Relaxed surfaces of InSeBr (R3m)

Miller indices refer to the conventional cell with roughly a = 3.9 Å, c = 18.2 Å. A slab's termination, or an adsorbate's site, needn't be the most stable one. Unless it was free, the lattice is the bulk crystal's, which may come from another functional.

A (0001) slab (2 Br, 2 In and 2 Se atoms), relaxed in r2SCAN+rVV10 with the first 3 atoms held:
6
Lattice="3.9415 0 0 -1.9707 3.4134 0 0 0 23.8006" pbc="T T F"
Br 1.971 1.138 10.305
Se 0 2.276 13.495
In 1.971 1.138 14.82
Se 0 0 7.17
In 0 2.276 8.495
Br 0 0 16.631

A (11-20) slab (9 Br, 9 In and 9 Se atoms), relaxed in r2SCAN+rVV10 with the first 9 atoms held:
27
Lattice="6.8268 0 0 2.2756 6.3255 0 0 0 30.1058" pbc="T T F"
In 3.413 0.02 13.082
Br 5.689 1.831 13.082
Se 3.413 5.021 13.082
In 6.827 0.02 15.053
Br 2.276 1.831 15.053
Se 6.827 5.021 15.053
In 3.413 0.02 17.024
Br 5.689 1.831 17.024
Se 3.413 5.021 17.024
Br 1.134 1.789 5.986
Se 6.478 5.988 6.797
In 6.524 0.389 7.417
Se 3.208 4.996 8.991
In 5.614 5.982 9.147
Br 5.865 2.022 9.467
Br 2.391 1.709 11.013
In 6.831 0.022 11.101
Se 6.859 4.944 11.164
Se 6.859 4.944 18.942
In 6.831 0.022 19.005
Br 2.391 1.709 19.092
Br 5.865 2.022 20.639
In 5.614 5.982 20.959
Se 3.208 4.996 21.115
In 6.524 0.389 22.689
Se 6.478 5.988 23.308
Br 1.134 1.789 24.12

A (11-26) slab (10 Br, 10 In and 10 Se atoms), relaxed in r2SCAN+rVV10 with the first 14 atoms held:
30
Lattice="6.8268 0 0 2.2756 7.4529 0 0 0 31.0513" pbc="T T F"
Se 3.413 1.135 12.188
Br 4.551 4.838 12.173
In 5.689 2.259 12.888
Br 7.965 3.796 13.846
Se 6.827 0.093 13.86
In 2.276 1.217 14.561
Br 4.551 2.753 15.518
Se 5.689 6.503 15.533
In 5.689 0.175 16.233
Br 1.138 1.711 17.191
Se 2.276 5.461 17.206
In 4.551 6.585 17.906
Br 4.551 0.669 18.864
Se 5.689 4.419 18.878
Se 6.373 5.486 7.509
Br 1.023 0.07 7.566
In 1.917 5.611 8.317
Se 3.199 3.357 8.745
In 5.551 4.208 9.503
Se 6.776 2.15 10.487
Br 8.12 5.887 10.928
In 2.235 3.293 11.223
In 7.961 5.582 19.603
Br 3.553 7.018 20.554
Se 2.072 3.381 20.759
In 4.449 4.367 21.146
Br 7.094 6.579 22.026
In 7.661 4.131 22.977
Se 5.345 3.178 23.153
Br 2.266 4.465 24.945

A (1 0 -1 10) slab (10 Br, 10 In and 10 Se atoms), relaxed in r2SCAN+rVV10 with the first 14 atoms held:
30
Lattice="3.9415 0 0 0 13.0181 0 0 0 30.9015" pbc="T T F"
Br 1.971 2.969 12.146
Se 0 9.491 12.122
In 0 1.094 13.175
Br 0 5.952 13.804
Se 1.971 12.474 13.78
In 1.971 4.078 14.834
Se 0 2.44 15.439
Br 1.971 8.935 15.463
In 0 7.061 16.492
Se 1.971 5.423 17.097
Br 0 11.919 17.121
In 1.971 10.044 18.151
Br 1.971 1.884 18.78
Se 0 8.406 18.756
Br 0 7.287 7.341
Se 0 3.513 8.038
In 1.971 5.031 8.5
Br 1.971 10.176 8.914
In 0 8.125 9.843
Br 0 0.082 10.549
Se 1.971 6.522 10.62
In 1.971 11.121 11.48
In 0 12.993 19.757
Br 0 4.776 20.171
Se 1.971 11.394 20.437
In 1.971 2.919 21.429
Se 0 1.339 22.081
Br 1.971 7.886 22.128
In 0 6.011 22.53
Se 1.971 4.543 23.565
